Relaxed point defects in Ba2ZnTeO2 (P4/mbm)

Each is one defect in a periodic cell, named by the atoms that it adds and removes. Nearby atoms may have rearranged, and its site needn't be the most stable one. Unless it was free, the lattice is the bulk crystal's, which may come from another functional.

One O vacancy (Ba16O15Te8Zn8, charge +2), loosely relaxed in r2SCAN:
47
Lattice="6.0832 6.0832 -7.4893 6.0832 -6.0832 -7.4893 -6.0832 6.0832 -7.4893" pbc="T T T"
Te 3.104 6.123 -18.675
Te 6.107 3.056 -18.54
Ba 3.114 2.974 -16.815
Ba 2.972 9.185 -16.686
Zn 6.234 2.799 -15.241
Zn 9.299 0.169 -15.072
Zn 3.207 0.115 -14.967
O 7.754 1.248 -15.008
O 1.842 1.362 -14.99
O 4.791 1.625 -15.042
O 7.386 4.242 -14.977
O 4.229 4.675 -15.018
Zn 3.242 6.226 -15.046
O 1.7 7.217 -15.028
O 1.249 10.372 -14.98
Ba 6.128 -0.086 -13.24
Ba 0.073 -0.05 -13.249
Ba 3.264 2.995 -13.195
Ba 6.114 6 -13.206
Ba 2.952 9.167 -13.199
Ba 8.74 2.969 -13.064
Ba 0.072 6.429 -13.135
Te 0 3.15 -11.756
Te 3.052 0.015 -11.246
Te 3.07 6.1 -11.187
Te 6.011 3.096 -11.033
Ba 3.141 -2.987 -9.265
Ba 6.094 0.106 -9.341
Ba 2.899 3.034 -9.258
Ba 0.042 5.932 -9.283
Ba 0.106 -0.076 -9.204
Zn 5.813 3.243 -7.697
O 4.663 -4.439 -7.507
O 4.609 -1.265 -7.481
O -1.376 1.643 -7.491
O 4.699 1.727 -7.512
O 1.213 4.219 -7.526
O -1.755 4.714 -7.472
O 4.334 4.734 -7.533
Zn 3.258 0.104 -7.353
O 1.748 1.205 -7.45
Zn -0.098 2.961 -7.319
Zn 5.465 -2.881 -6.782
Ba 2.993 3.114 -5.736
Te 3.091 -0.017 -3.845
Te 0.018 3.054 -3.836
Ba 0.111 0.172 -1.76

One Te vacancy (Ba16O16Te7Zn8, charge +2), loosely relaxed in r2SCAN:
47
Lattice="6.0832 6.0832 -7.4893 6.0832 -6.0832 -7.4893 -6.0832 6.0832 -7.4893" pbc="T T T"
Ba 6.094 6.03 -20.773
Te 6.076 3.049 -18.727
Te 3.177 6.206 -18.729
Ba 3.055 3.045 -16.777
Ba 9.112 3.042 -16.788
Ba 6.105 6.034 -16.685
Ba 2.978 9.135 -16.687
O 1.741 1.287 -15.026
O 7.82 1.31 -14.982
O 4.78 1.747 -14.982
Zn 6.093 3.035 -14.982
O 1.3 4.327 -14.969
O 7.396 4.335 -14.988
O 4.358 4.789 -14.987
Zn 3.055 6.1 -14.989
O 1.728 7.387 -14.99
O 1.305 10.42 -14.985
Ba 3.088 3.044 -13.297
Ba 9.077 3.051 -13.282
Ba -0.006 6.133 -13.29
Ba 6.094 0.02 -13.2
Ba 6.089 6.072 -13.195
Ba 3.021 9.122 -13.19
Te 2.913 0.121 -11.243
Te 6.09 3.057 -11.248
Te -2.92 5.946 -11.24
Te 2.922 5.953 -11.242
Ba 6.09 0.007 -9.294
Ba 6.092 6.068 -9.303
Ba 3.078 3.03 -9.181
Ba -0.002 6.146 -9.185
Zn 6.073 -3.037 -7.599
O 4.78 -4.338 -7.476
O 4.361 -1.312 -7.536
Zn 3.04 -0.027 -7.494
O 1.744 1.277 -7.46
O -1.312 1.748 -7.521
O 4.786 1.742 -7.502
Zn 6.092 3.033 -7.499
O 1.294 4.329 -7.524
O -1.721 4.771 -7.458
O 4.355 4.785 -7.503
Zn -3.027 6.078 -7.492
Zn 3.051 6.093 -7.5
Zn -0.053 3.085 -7.4
Ba 3.05 3.04 -5.724
Te -0.006 3.042 -3.751

One Ba vacancy (Ba15O16Te8Zn8, charge -2), relaxed in r2SCAN:
47
Lattice="6.0832 6.0832 -7.4893 6.0832 -6.0832 -7.4893 -6.0832 6.0832 -7.4893" pbc="T T T"
Ba 6.083 6.079 -17.011
Ba 3.064 3.007 -16.747
Ba 3.02 9.111 -16.745
O 1.753 1.383 -15.084
O 1.394 10.408 -15.08
O 4.853 1.803 -14.974
Zn 6.067 3.175 -15.007
O 7.447 4.41 -15.014
O 4.426 4.74 -15.026
Zn 3.167 6.097 -15.019
O 1.789 7.307 -14.973
Zn 9.43 0.183 -14.859
O 7.908 1.266 -14.91
O 1.283 4.25 -14.908
Zn 0.191 2.73 -14.84
Ba 6.08 -0.003 -13.246
Ba 3.053 2.978 -13.222
Ba -0.002 6.086 -13.237
Ba 6.069 6.08 -13.243
Ba 2.992 9.114 -13.226
Te 6.095 3.052 -11.272
Te 3.051 6.07 -11.26
Te 3.075 0.005 -11.237
Te 9.087 -0.009 -11.212
Te -0.001 3.078 -11.228
Te 0.013 9.082 -11.223
Ba 3.074 -3.022 -9.263
Ba 3.031 3.058 -9.256
Ba 6.078 0.004 -9.169
Ba -0.001 6.078 -9.164
O 4.697 -4.323 -7.6
O 4.338 4.704 -7.6
O 4.294 -1.224 -7.484
Zn 2.883 -0.05 -7.503
O 1.656 1.34 -7.532
O -1.356 1.677 -7.529
Zn 0.048 2.884 -7.517
O 1.242 4.278 -7.485
O 4.81 1.84 -7.416
O -1.824 4.823 -7.417
Zn 5.906 3.35 -7.347
Zn -3.355 5.894 -7.335
Ba 3.115 -3.052 -5.731
Ba 3.051 3.11 -5.733
Te 3.027 0.007 -3.792
Te -0.004 3.028 -3.782
Ba 0.007 -0.002 -1.667

One interstitial O atom (Ba16O17Te8Zn8, charge -2), loosely relaxed in r2SCAN:
49
Lattice="6.0832 6.0832 -7.4893 6.0832 -6.0832 -7.4893 -6.0832 6.0832 -7.4893" pbc="T T T"
Ba 3.056 3.14 -16.762
Ba 3.089 9.061 -16.792
Ba 9.148 2.896 -16.69
Ba 6.014 6.134 -16.715
O 1.635 1.38 -15.367
O 4.818 1.806 -15.158
Zn 0.08 2.945 -15.062
O 1.362 10.425 -15.149
O 7.833 1.279 -14.955
Zn 5.991 3.216 -14.995
O 1.334 4.311 -14.972
O 7.435 4.361 -14.978
O 1.768 7.428 -14.956
Zn 0.219 8.979 -14.984
O 4.422 4.802 -14.947
Zn 9.094 -0.057 -14.741
Zn 3.217 6.244 -14.608
Ba 0.256 -0.01 -13.289
O 3.099 0.037 -13.302
Ba 5.85 0.051 -13.28
Ba 3.036 2.736 -13.257
Ba -0.047 6.019 -13.249
Te 3.092 6.089 -11.514
Te 9.152 -0.008 -11.402
Te 6.099 -2.991 -11.252
Te 6.073 3.011 -11.291
Te 0.074 9.16 -11.292
Te 0.076 3.017 -11.218
Te -2.998 6.084 -11.135
Te 3.094 -0.013 -10.501
Ba 6.014 6.035 -9.302
Ba 0.111 6.133 -9.293
Ba 6.236 -0.042 -9.207
Ba 3.111 3.12 -9.187
O -1.571 4.681 -7.853
Zn 3.021 -0.083 -7.827
Zn -3.045 6.059 -7.72
O 4.791 -4.387 -7.478
O 4.87 1.747 -7.49
Zn -0.056 3.148 -7.538
O 1.366 4.368 -7.469
O 4.378 4.801 -7.465
O 4.398 -1.365 -7.371
O 1.769 1.336 -7.381
O -1.309 1.735 -7.446
Ba 3.087 -3.009 -5.753
Ba 3.109 2.963 -5.752
Ba 0.179 0.056 -5.727
Ba -2.975 3.442 -5.706

One interstitial Ba atom (Ba17O16Te8Zn8, charge +2), loosely relaxed in r2SCAN:
49
Lattice="6.0832 6.0832 -7.4893 6.0832 -6.0832 -7.4893 -6.0832 6.0832 -7.4893" pbc="T T T"
Ba 5.746 5.414 -20.615
Te 3.06 6.114 -18.573
Ba 8.982 2.977 -16.809
Ba 3.082 3.024 -16.638
O 1.908 1.143 -15.223
Zn 3.243 6.337 -15.119
O 7.814 1.339 -14.975
Zn 6.346 2.891 -14.967
O 1.215 4.223 -15.022
O 4.404 4.89 -15.005
O 1.704 7.4 -14.979
Zn 0.165 8.883 -14.961
O 7.504 4.328 -14.928
O 4.889 1.78 -14.825
O 1.282 10.342 -14.816
Zn 3.082 -0.089 -14.546
Ba 0.698 2.348 -13.472
Ba 9.179 2.956 -13.234
Ba 0.068 6.038 -13.241
Ba 6.168 -0.047 -13.132
Ba 3.718 3.365 -13.139
Ba 3.092 9.034 -13.129
Te 2.941 0.093 -11.591
Te 6.231 3.075 -11.126
Te 3.028 6.08 -11.097
Te -0.012 8.987 -11.132
Te 6.028 -2.997 -11.034
Te -0.093 3.101 -10.49
Ba 6.123 0.158 -9.316
Ba 0.093 -0.069 -9.195
Ba 3.11 2.951 -9.201
Ba -3.13 3.2 -9.206
Ba -0.174 6.177 -9.191
Ba 6.101 6.053 -9.142
Zn 5.76 -2.705 -8.419
O 4.414 -1.352 -7.685
Zn -0.175 3.218 -7.718
Zn 2.785 5.873 -7.625
O 4.901 -4.244 -7.535
O 1.808 1.224 -7.484
O 4.245 4.732 -7.523
Zn 3.085 -0.101 -7.426
O 4.808 1.656 -7.436
O -1.338 1.72 -7.341
O 1.328 4.372 -7.339
O -1.668 4.71 -7.35
Ba 0.093 0.113 -5.711
Ba 2.942 2.923 -5.727
Te 3.071 -0.054 -3.905

One interstitial Zn atom (Ba16O16Te8Zn9, charge +2), loosely relaxed in r2SCAN:
49
Lattice="6.0832 6.0832 -7.4893 6.0832 -6.0832 -7.4893 -6.0832 6.0832 -7.4893" pbc="T T T"
Te 3.167 5.994 -18.74
Ba 3.124 8.899 -16.888
Ba 6.1 5.931 -16.738
Ba 3.165 3.076 -16.611
O 1.315 10.412 -15.235
Zn 0.083 2.921 -15.066
Zn 0.162 8.971 -15.111
O 1.888 1.18 -14.961
O 1.288 4.294 -14.96
O 1.71 7.435 -15.008
Zn 9.202 0.128 -14.89
O 7.823 1.36 -14.859
O 7.455 4.377 -14.881
O 4.339 4.89 -14.909
Zn 3.145 6.274 -14.935
O 4.811 1.828 -14.72
Zn 6.313 2.918 -14.537
Zn 3.524 0.56 -13.924
Ba 0.069 -0.043 -13.283
Ba -0.015 6.075 -13.213
Ba 6.371 -0.187 -13.086
Ba 3.014 3.412 -13.103
Te 3.128 0.075 -11.374
Te 6.152 3.022 -11.36
Te 0.063 9.098 -11.291
Te 2.97 6.214 -11.23
Te 6.14 -3.092 -11.139
Te 0.075 3.018 -11.145
Te -3.056 6.06 -11.043
Ba 5.813 6.022 -9.367
Ba 3.013 -3.003 -9.244
Ba 6.11 -0.082 -9.221
Ba 3.101 3.08 -9.218
Ba 0.007 6.085 -9.122
Zn -3.477 5.676 -8.478
Zn 0.166 2.84 -7.585
O 4.782 -4.378 -7.509
O 4.326 -1.253 -7.489
Zn 2.965 -0.031 -7.485
O 1.704 1.315 -7.502
O -1.338 1.749 -7.509
O 4.798 1.745 -7.518
O 1.295 4.299 -7.468
O 4.319 4.827 -7.486
O -1.907 5.04 -7.442
Ba -2.953 3.148 -5.794
Ba 3.233 -2.993 -5.692
Ba 0.015 0.023 -5.697
Ba 3.15 3.038 -5.726

O in place of one Ba atom (Ba15O17Te8Zn8, charge +2), relaxed in r2SCAN:
48
Lattice="6.0832 6.0832 -7.4893 6.0832 -6.0832 -7.4893 -6.0832 6.0832 -7.4893" pbc="T T T"
O 5.257 5.324 -19.11
Te 5.853 3.361 -18.989
Te 3.348 6.118 -18.969
Ba 3.037 3.027 -16.749
Ba 2.991 9.155 -16.74
Ba 6.149 5.991 -16.583
O 1.79 1.365 -15.217
O 4.906 1.789 -15.075
O 1.755 7.333 -15.064
O 1.348 10.393 -15.115
O 4.389 4.829 -15.044
Zn 3.199 6.214 -14.986
O 7.867 1.329 -14.925
Zn 6.37 2.882 -14.903
O 1.267 4.232 -14.917
O 7.483 4.341 -14.932
Zn 9.474 0.287 -14.803
Zn 0.299 2.599 -14.716
Ba 3.315 3.174 -13.379
Ba 0.092 6.029 -13.383
Ba 6.036 -0.01 -13.332
Ba 2.906 9.103 -13.281
Te 0.509 2.154 -11.705
Te 2.618 0.259 -11.582
Te 5.98 -2.913 -11.362
Te 6.223 2.906 -11.317
Te -2.855 6.069 -11.314
Te 2.936 6.177 -11.276
Ba 3.119 -2.929 -9.259
Ba 2.993 3.156 -9.289
Ba 6.135 -0.028 -9.19
Ba -0.012 6.092 -9.189
O 4.691 -4.278 -7.64
O 4.329 -1.146 -7.614
O 1.149 4.304 -7.624
O 4.278 4.725 -7.601
O 1.686 1.364 -7.466
O -1.39 1.688 -7.499
O 4.736 1.806 -7.485
Zn 3.192 0.284 -7.441
Zn -0.128 3.018 -7.426
O -1.831 4.78 -7.431
Zn 5.808 3.386 -7.337
Zn -3.372 5.879 -7.346
Ba 3.207 -2.878 -5.817
Ba 2.876 3.125 -5.829
Ba 0.089 -0.018 -5.675
Ba -0.007 0.01 -1.675

O in place of one Ba atom (Ba15O17Te8Zn8, charge -2), loosely relaxed in r2SCAN:
48
Lattice="6.0832 6.0832 -7.4893 6.0832 -6.0832 -7.4893 -6.0832 6.0832 -7.4893" pbc="T T T"
Ba 9.11 2.95 -16.828
Ba 2.867 9.014 -16.771
Ba 3.067 2.972 -16.746
O 1.717 1.308 -15.146
O 7.424 4.351 -15.103
O 4.427 4.687 -15.058
Zn 3.231 6.084 -15.07
O 1.381 10.351 -15.075
O 4.818 1.77 -15.003
Zn 0.112 2.725 -15.024
Zn 5.921 3.25 -15.012
O 1.252 4.181 -14.977
O 1.808 7.236 -15.046
O 7.907 1.179 -14.943
Zn 9.427 0.108 -14.818
Ba -0.006 6.125 -13.372
Ba 6.066 -0.069 -13.28
Ba 9.068 2.977 -13.338
Ba 6.088 6.046 -13.327
Ba 3.021 9.057 -13.254
Ba 2.871 2.823 -13.178
Te 6.039 3.018 -11.392
Te -0.018 9.123 -11.366
Te 3.21 -0.207 -11.263
Te 9.115 -0.047 -11.298
Te 3.021 5.988 -11.336
Te -0.37 3.414 -11.202
O 1.196 2.192 -11.057
Ba 0.091 0.114 -9.734
Ba 3.05 2.974 -9.3
Ba 6.076 -0.08 -9.238
Ba 6.061 5.975 -9.187
Ba 0.025 6.159 -9.148
O 4.668 -4.395 -7.663
O 4.277 -1.309 -7.581
Zn 2.846 -0.154 -7.639
O 1.648 1.27 -7.61
O -1.366 1.629 -7.613
Zn -0.028 2.899 -7.599
O 4.332 4.641 -7.573
O 4.817 1.794 -7.463
O 1.224 4.222 -7.545
O -1.825 4.76 -7.432
Zn -3.356 5.836 -7.394
Zn 5.864 3.349 -7.22
Ba 2.974 2.991 -5.8
Te 3.091 -0.134 -3.808
Te 0.02 2.874 -3.79

O in place of one Ba atom (Ba15O17Te8Zn8, charge -4), loosely relaxed in r2SCAN:
48
Lattice="6.0832 6.0832 -7.4893 6.0832 -6.0832 -7.4893 -6.0832 6.0832 -7.4893" pbc="T T T"
Te 6.166 3.039 -18.7
Te 3.012 6.061 -17.952
Ba 3.185 2.893 -16.704
O 7.8 1.458 -15.491
Zn 2.955 5.943 -15.261
Zn 6.389 2.941 -15.151
O 1.827 1.438 -15.003
O 4.926 1.804 -14.983
O 7.494 4.455 -15.032
O 1.444 10.46 -15.036
O 1.382 4.354 -14.895
O 4.419 4.761 -14.876
Zn 0.296 2.817 -14.77
O 1.767 7.393 -14.828
Zn 2.739 -0.164 -14.55
Ba 6.194 -0.012 -13.309
O 8.776 -0.009 -13.328
Ba 5.994 6.034 -13.261
Ba 9.327 2.464 -13.186
Ba 3.225 3.08 -13.238
Ba 0.035 6.123 -13.25
Ba 3.085 8.998 -13.236
Te 3.074 -0.018 -11.463
Te 0.069 3.003 -11.345
Te 6.211 3.012 -11.231
Te 3.078 6.064 -11.173
Ba 0.094 -0.015 -9.366
Ba 3.233 -2.905 -9.272
Ba 3.103 2.927 -9.271
Ba -0.09 6.042 -9.289
Ba 5.977 0.056 -9.164
Ba -2.941 3.132 -9.179
O 4.399 4.688 -7.898
O 1.332 4.346 -7.756
O 4.832 -4.208 -7.698
Zn 2.983 6.034 -7.727
O 4.37 -1.161 -7.498
O 1.705 1.337 -7.52
O -1.23 1.786 -7.49
Zn 0.26 2.868 -7.473
Zn 6.02 3.297 -7.481
O 4.852 1.867 -7.443
O -1.796 4.88 -7.444
Zn 2.871 -0.117 -7.17
Ba 3.24 3.584 -5.68
Te 3.034 -0.021 -3.996
Te 0.124 3.059 -3.866
Ba 0.047 0.072 -1.598

O in place of one Ba atom (Ba15O17Te8Zn8, charge +1, atomic moments summing to 0.6 μB), loosely relaxed in r2SCAN:
48
Lattice="6.0832 6.0832 -7.4893 6.0832 -6.0832 -7.4893 -6.0832 6.0832 -7.4893" pbc="T T T"
O 5.312 5.421 -19.177
Te 5.852 3.426 -19.026
Te 3.355 6.086 -19.007
Ba 3.027 3.012 -16.713
O 1.784 1.372 -15.091
O 4.893 1.763 -15.089
O 1.772 7.306 -15.076
O 1.353 10.382 -15.116
O 7.85 1.313 -14.961
Zn 6.344 2.879 -14.961
O 7.458 4.34 -15.014
O 4.397 4.792 -15.04
Zn 3.199 6.17 -14.991
O 1.274 4.226 -14.94
Zn 9.455 0.276 -14.836
Zn 0.262 2.622 -14.614
Ba 0.104 5.995 -13.364
Ba 6.022 -0.03 -13.336
Ba 3.248 3.093 -13.332
Ba 2.933 9.08 -13.28
Te 2.836 0.1 -11.465
Te 0.173 2.732 -11.534
Te 6.231 2.896 -11.303
Te -2.884 6.133 -11.314
Te 2.983 6.162 -11.258
Ba 3.143 -2.912 -9.268
Ba -3.06 3.069 -9.257
Ba 2.994 3.141 -9.315
Ba 0.079 -0.031 -9.19
Ba 6.131 -0.045 -9.211
Ba -0.013 6.033 -9.206
O 4.691 -4.288 -7.629
O 4.344 -1.157 -7.599
O 1.155 4.297 -7.61
O 4.279 4.717 -7.635
Zn 3.2 0.271 -7.466
O 1.702 1.359 -7.499
O -1.376 1.672 -7.517
O 4.745 1.793 -7.509
Zn -0.11 2.997 -7.425
Zn 5.815 3.371 -7.353
O -1.84 4.769 -7.435
Zn -3.392 5.857 -7.24
Ba 3.176 -2.881 -5.827
Ba 2.881 3.116 -5.845
Ba 0.075 -0.064 -5.747
Te -0.026 3.106 -3.864
Ba 0.018 0.036 -1.646

O in place of one Ba atom (Ba15O17Te8Zn8, charge -3, atomic moments summing to 0.7 μB), loosely relaxed in r2SCAN:
48
Lattice="6.0832 6.0832 -7.4893 6.0832 -6.0832 -7.4893 -6.0832 6.0832 -7.4893" pbc="T T T"
Te 3.034 6.047 -18.201
Ba 3.186 2.878 -16.737
O 7.85 1.411 -15.323
Zn 2.941 5.937 -15.217
Zn 6.4 2.93 -15.12
O 1.832 1.442 -15.022
O 4.933 1.812 -14.984
O 7.498 4.439 -15.031
O 4.399 4.78 -15.033
O 1.778 7.38 -14.966
O 1.436 10.455 -15.037
O 1.393 4.362 -14.932
Zn 0.301 2.822 -14.8
Zn 2.726 -0.17 -14.555
Ba 6.138 -0.009 -13.274
Ba 3.221 3.065 -13.254
Ba 5.988 6.033 -13.292
Ba 0.034 6.117 -13.259
Ba 3.087 9.001 -13.269
Ba 9.327 2.662 -13.221
O 8.782 -0.001 -13.075
Te 3.046 -0.008 -11.471
Te 0.092 3.011 -11.335
Te 6.194 3.038 -11.255
Te 3.099 6.053 -11.216
Te 0.094 9.107 -11.223
Ba 0.099 -0.013 -9.404
Ba 3.239 -2.943 -9.274
Ba 3.102 2.971 -9.284
Ba -0.061 6.032 -9.251
Ba 5.971 0.051 -9.165
Ba -2.953 3.145 -9.198
O 4.369 4.704 -7.799
O 4.826 -4.213 -7.665
O 1.359 4.366 -7.652
O 4.367 -1.179 -7.498
O 1.719 1.354 -7.521
O -1.229 1.785 -7.534
Zn 0.255 2.881 -7.479
Zn 3.018 6.041 -7.541
O 4.853 1.875 -7.425
Zn 6.003 3.32 -7.44
O -1.8 4.881 -7.442
Zn 2.88 -0.111 -7.199
Ba 3.21 3.382 -5.701
Te 3.027 -0.018 -4.01
Te 0.114 3.046 -3.857
Ba 0.03 0.07 -1.601

O in place of one Zn atom (Ba16O17Te8Zn7, charge -2), loosely relaxed in r2SCAN:
48
Lattice="6.0832 6.0832 -7.4893 6.0832 -6.0832 -7.4893 -6.0832 6.0832 -7.4893" pbc="T T T"
Ba 2.975 9.113 -16.75
Ba 6.03 5.951 -16.718
Ba 2.869 3.03 -16.563
O 1.376 4.922 -15.509
Zn 9.207 0.098 -14.991
O 1.795 1.145 -14.994
O 7.667 1.251 -14.998
O 10.584 1.493 -14.995
Zn 6.222 2.827 -14.979
O 7.382 4.275 -14.983
Zn 3.027 6.186 -15.025
O 1.25 10.443 -14.973
O 4.758 1.673 -14.942
O 4.289 4.796 -14.924
O 1.724 7.573 -14.913
Zn -0.007 9.078 -14.939
O 1.323 3.925 -14.42
Ba 0.005 5.917 -13.363
Ba 6.118 -0.091 -13.261
Ba -0.019 0.113 -13.291
Ba 6.024 6.009 -13.25
Ba 2.978 9.103 -13.184
Ba 3.176 2.922 -13.109
Te 2.963 -0.061 -11.255
Te 6.102 3.055 -11.266
Te 9.087 -0.001 -11.245
Te 3.036 6.049 -11.204
Te -0.038 9.071 -11.238
Te -0.027 2.995 -11.076
Ba 5.862 0.089 -9.424
Ba -0.014 6.06 -9.306
Ba 3.151 -3.052 -9.215
Ba 2.989 3.07 -9.194
O 4.265 -1.254 -7.552
Zn -0.11 3.009 -7.554
Zn 2.991 0.038 -7.48
O 1.651 1.279 -7.481
O -1.391 1.66 -7.517
O 4.733 1.703 -7.529
O 1.241 4.277 -7.497
O -1.706 4.669 -7.503
O 4.277 4.662 -7.478
Zn -2.987 5.982 -7.496
Ba 3.191 -3.042 -5.79
Ba 3.026 3.051 -5.709
Te 3.052 -0.021 -3.77
Te -0.033 3.009 -3.839
Ba -0.006 0.064 -1.703

O in place of one Zn atom (Ba16O17Te8Zn7, charge -4), relaxed in r2SCAN:
48
Lattice="6.0832 6.0832 -7.4893 6.0832 -6.0832 -7.4893 -6.0832 6.0832 -7.4893" pbc="T T T"
Ba 3.017 3.083 -16.766
Ba 2.839 9.164 -16.774
Ba 9.136 3.026 -16.727
Ba 6.162 5.921 -16.73
O 1.813 1.269 -15.183
O 10.553 1.454 -15.193
O 1.781 4.793 -15.237
Zn 9.169 0.066 -15.028
O 7.675 1.224 -15.021
O 4.721 1.669 -15.019
O 7.471 4.239 -14.98
O 4.583 4.674 -14.987
Zn 3.144 6.179 -15.028
O 1.633 7.592 -15
O 1.227 10.478 -14.993
Zn 5.997 3.071 -14.855
Zn 0.052 9.003 -14.853
Ba 2.725 3.102 -13.367
Ba 6.115 -0.048 -13.273
Ba 0.028 0.523 -13.319
O 0.118 3.11 -13.257
Ba 0.081 5.649 -13.337
Ba 3.003 9.153 -13.247
Te 6.064 3.035 -11.372
Te -0.007 9.12 -11.386
Te 3.042 0.032 -11.309
Te 9.175 0.044 -11.301
Te 3.037 6.067 -11.304
Te -0.072 2.991 -10.514
Ba 6.152 -0.04 -9.26
Ba 3.079 3.062 -9.266
Ba 0.026 6.167 -9.255
Ba 6.044 6.075 -9.204
Zn -0.179 3.03 -7.843
O 4.338 -1.247 -7.694
Zn 3.168 0.145 -7.553
O 4.231 4.649 -7.579
Zn -2.943 6.116 -7.559
O 1.711 1.254 -7.508
O 4.706 1.688 -7.535
O -1.764 4.703 -7.507
O -1.487 1.564 -7.382
O 1.215 4.274 -7.355
Ba 3.457 -3.004 -5.859
Ba 0.055 -0.017 -5.765
Ba 2.988 3.083 -5.803
Te 3.072 -0.007 -3.817
Te -0.01 3.016 -3.778

O in place of one Zn atom (Ba16O17Te8Zn7, charge -3, atomic moments summing to 0.7 μB), loosely relaxed in r2SCAN:
48
Lattice="6.0832 6.0832 -7.4893 6.0832 -6.0832 -7.4893 -6.0832 6.0832 -7.4893" pbc="T T T"
Te 3.075 6.108 -18.757
Ba 2.991 3.085 -16.752
Ba 2.881 9.162 -16.777
Ba 6.149 5.953 -16.746
O 10.597 1.472 -15.183
O 1.703 4.733 -15.156
Zn 9.209 0.085 -15.057
O 1.804 1.268 -15.126
Zn 3.169 0.057 -15.036
O 7.707 1.226 -15.01
O 4.718 1.685 -15.011
O 7.439 4.254 -14.996
O 4.541 4.714 -14.989
Zn 3.1 6.132 -15.026
O 1.659 7.567 -14.992
O 1.234 10.473 -14.987
Zn 5.97 3.097 -14.873
Zn 0.062 9.001 -14.866
Ba 6.137 -0.024 -13.278
Ba 0 0.294 -13.345
Ba 2.749 3.072 -13.327
Ba 0.049 5.766 -13.321
Ba 3.008 9.156 -13.254
O 0.03 3.059 -13.016
Te 6.06 3.037 -11.372
Te -0.014 9.116 -11.379
Te 3.048 0.04 -11.318
Te 3.053 6.082 -11.319
Te -0.026 3.019 -10.743
Ba 6.139 -0.062 -9.262
Ba 3.087 3.072 -9.259
Ba 0.044 6.162 -9.265
Ba 3.074 -3.041 -9.238
Zn -0.162 3.028 -7.741
O 4.337 -1.253 -7.64
Zn 3.156 0.138 -7.539
O 1.71 1.271 -7.522
O -1.449 1.616 -7.494
O 4.725 1.674 -7.52
O 1.226 4.271 -7.488
O -1.735 4.715 -7.53
O 4.272 4.665 -7.531
Ba 3.345 -3.038 -5.86
Ba 0.053 -0.017 -5.775
Ba 3.001 3.085 -5.801
Te 3.073 0 -3.818
Te -0.018 3.027 -3.838
Ba -0.005 0.029 -1.749

Te in place of one Ba atom (Ba15O16Te9Zn8, charge +2), loosely relaxed in r2SCAN:
48
Lattice="6.0832 6.0832 -7.4893 6.0832 -6.0832 -7.4893 -6.0832 6.0832 -7.4893" pbc="T T T"
Te 5.967 5.24 -20.809
Ba 6.067 6.036 -16.806
Ba 2.986 3.134 -16.726
O 1.647 7.468 -15.129
O 1.717 1.407 -15.045
O 4.731 1.699 -14.983
Zn 6.235 2.778 -14.988
O 7.28 4.285 -15.019
O 4.246 4.856 -15.047
Zn 2.957 6.156 -14.999
Zn 3.155 0.23 -14.948
O 7.729 1.319 -14.924
O 1.249 4.309 -14.916
O 0.964 10.382 -14.641
Zn 0.194 2.717 -14.49
Zn 9.37 0.451 -14.429
Ba -0.038 6.033 -13.288
Ba 6.035 5.981 -13.267
Ba 6.079 -0.097 -13.219
Ba 3.151 3.125 -13.201
Te 9.255 0.065 -11.534
Te 0.034 2.985 -11.483
Te -0.039 9.158 -11.505
Te 2.992 0.009 -11.33
Te 3.027 6.147 -11.263
Te -2.993 6.18 -11.147
Te 6.156 3.015 -10.842
Ba -2.796 3.067 -9.357
Ba 6.033 -0.301 -9.308
Ba 2.944 3.095 -9.329
Ba 3.094 -2.991 -9.228
Ba 0.091 5.923 -9.201
Zn 6.21 2.681 -7.991
Zn 3.124 0.25 -7.618
O 1.597 1.312 -7.553
O 4.591 1.745 -7.59
O 4.657 -4.279 -7.492
O 4.245 -1.206 -7.536
O -1.369 1.712 -7.544
O 1.269 4.256 -7.521
O -1.857 4.808 -7.517
Zn 0.108 2.823 -7.436
O 4.48 4.939 -7.059
Ba -2.963 3.068 -5.773
Ba 3.021 -2.735 -5.717
Ba 2.948 2.988 -5.745
Te 0.011 2.962 -3.884
Ba 0.011 0.178 -1.712

Te in place of one Ba atom (Ba15O16Te9Zn8, charge +4), loosely relaxed in r2SCAN:
48
Lattice="6.0832 6.0832 -7.4893 6.0832 -6.0832 -7.4893 -6.0832 6.0832 -7.4893" pbc="T T T"
Te 5.225 6.309 -20.864
Te 6.555 3.583 -18.948
Ba 3.067 2.998 -16.702
Ba 5.938 6.122 -16.637
O 1.434 10.426 -15.204
O 4.871 1.858 -15.096
O 1.761 1.406 -14.991
O 7.799 1.443 -15.022
Zn 6.362 2.933 -15.041
O 1.342 4.423 -14.963
Zn 2.782 5.916 -14.975
O 1.7 7.409 -15.039
Zn 0.268 9 -15.034
O 7.413 4.472 -14.936
O 4.284 4.876 -14.912
Zn 2.677 -0.238 -14.68
Zn 0.43 2.82 -14.454
Ba 6.06 -0.022 -13.309
Ba 3.327 3.023 -13.245
Ba -0.043 6.089 -13.228
Ba 5.981 6.057 -13.154
Te 0.106 2.882 -11.578
Te 2.464 -0.5 -11.487
Te 9.184 0.022 -11.503
Te 6.181 -2.992 -11.288
Te 6.089 2.868 -11.163
Te 2.975 5.988 -10.849
Ba 3.062 2.796 -9.34
Ba -2.906 3.086 -9.281
Ba 3.243 -3.059 -9.159
Ba 5.949 -0.121 -9.178
Ba -0.285 6.058 -9.245
Zn 2.691 5.946 -8.009
O -1.189 1.844 -7.585
O 1.444 4.394 -7.626
O 4.289 -1.228 -7.459
O 1.713 1.385 -7.498
O 4.82 1.89 -7.485
Zn 0.269 2.953 -7.479
Zn 2.813 -0.117 -7.368
O -1.785 4.875 -7.408
O 4.327 5.183 -7.193
O 4.873 -4.383 -7.113
Ba -2.783 2.823 -5.827
Ba 3.132 3.035 -5.787
Ba 2.97 -2.922 -5.663
Te 3.067 0.103 -3.855
Ba 0.144 -0.023 -1.76
